Relaxed crystal structures

Hg5W3S6 (P31m), relaxed in r2SCAN+rVV10:
{"group": "P31m", "cell": {"a": 5.502, "c": 11.888}, "sites": [["W", "3c", 0.3339, 0, 0], ["S", "3c", 0.6668, 0, 0.1315], ["S", "3c", 0.6671, 0, 0.8686], ["Hg", "3c", 0.3285, 0, 0.3936], ["Hg", "2b", "1/3", "2/3", 0.6215]]}

Hg2WS2 (P3m1), relaxed in r2SCAN+rVV10:
{"group": "P3m1", "cell": {"a": 3.187, "c": 12.09}, "sites": [["W", "1b", "1/3", "2/3", 0], ["S", "1c", "2/3", "1/3", 0.1291], ["S", "1c", "2/3", "1/3", 0.8711], ["Hg", "1b", "1/3", "2/3", 0.3839], ["Hg", "1a", 0, 0, 0.6213]]}

WHg2P2S2 (P3m1), relaxed in r2SCAN+rVV10:
{"group": "P3m1", "cell": {"a": 3.209, "c": 16.479}, "sites": [["W", "1b", "1/3", "2/3", 0], ["S", "1c", "2/3", "1/3", 0.0941], ["S", "1c", "2/3", "1/3", 0.9059], ["Hg", "1b", "1/3", "2/3", 0.2829], ["Hg", "1a", 0, 0, 0.4591], ["P", "1c", "2/3", "1/3", 0.636], ["P", "1b", "1/3", "2/3", 0.7112]]}

MoHg2P2S2 (P3m1), relaxed in r2SCAN+rVV10:
{"group": "P3m1", "cell": {"a": 3.213, "c": 16.386}, "sites": [["Mo", "1b", "1/3", "2/3", 0], ["S", "1c", "2/3", "1/3", 0.0943], ["S", "1c", "2/3", "1/3", 0.9057], ["Hg", "1b", "1/3", "2/3", 0.2809], ["Hg", "1a", 0, 0, 0.4579], ["P", "1c", "2/3", "1/3", 0.6362], ["P", "1b", "1/3", "2/3", 0.7117]]}

MoHg2P2S2 (P3m1), relaxed in r2SCAN:
{"group": "P3m1", "cell": {"a": 3.23, "c": 17.089}, "sites": [["Mo", "1b", "1/3", "2/3", 0], ["S", "1c", "2/3", "1/3", 0.0902], ["S", "1c", "2/3", "1/3", 0.91], ["Hg", "1b", "1/3", "2/3", 0.2783], ["Hg", "1c", "2/3", "1/3", 0.452], ["P", "1b", "1/3", "2/3", 0.6266], ["P", "1a", 0, 0, 0.6988]]}

MoHg2P2S2 (P3m1), relaxed in r2SCAN+rVV10:
{"group": "P3m1", "cell": {"a": 3.216, "c": 32.865}, "sites": [["Mo", "1b", "1/3", "2/3", 0], ["S", "1c", "2/3", "1/3", 0.0469], ["S", "1c", "2/3", "1/3", 0.9531], ["S", "1b", "1/3", "2/3", 0.141], ["Mo", "1c", "2/3", "1/3", 0.1879], ["S", "1b", "1/3", "2/3", 0.2349], ["Hg", "1c", "2/3", "1/3", 0.3268], ["Hg", "1a", 0, 0, 0.4124], ["Hg", "1b", "1/3", "2/3", 0.4979], ["Hg", "1c", "2/3", "1/3", 0.5846], ["P", "1a", 0, 0, 0.6721], ["P", "1b", "1/3", "2/3", 0.7097], ["P", "1c", "2/3", "1/3", 0.8181], ["P", "1a", 0, 0, 0.8557]]}

MoHg2P2S2 (P-3m1), relaxed in r2SCAN+rVV10:
{"group": "P-3m1", "cell": {"a": 3.212, "c": 32.509}, "sites": [["S", "2d", "1/3", "2/3", 0.0477], ["Mo", "2d", "1/3", "2/3", 0.9048], ["S", "2d", "1/3", "2/3", 0.1427], ["P", "2d", "1/3", "2/3", 0.7597], ["P", "2d", "1/3", "2/3", 0.2784], ["Hg", "2c", 0, 0, 0.368], ["Hg", "2d", "1/3", "2/3", 0.5436]]}
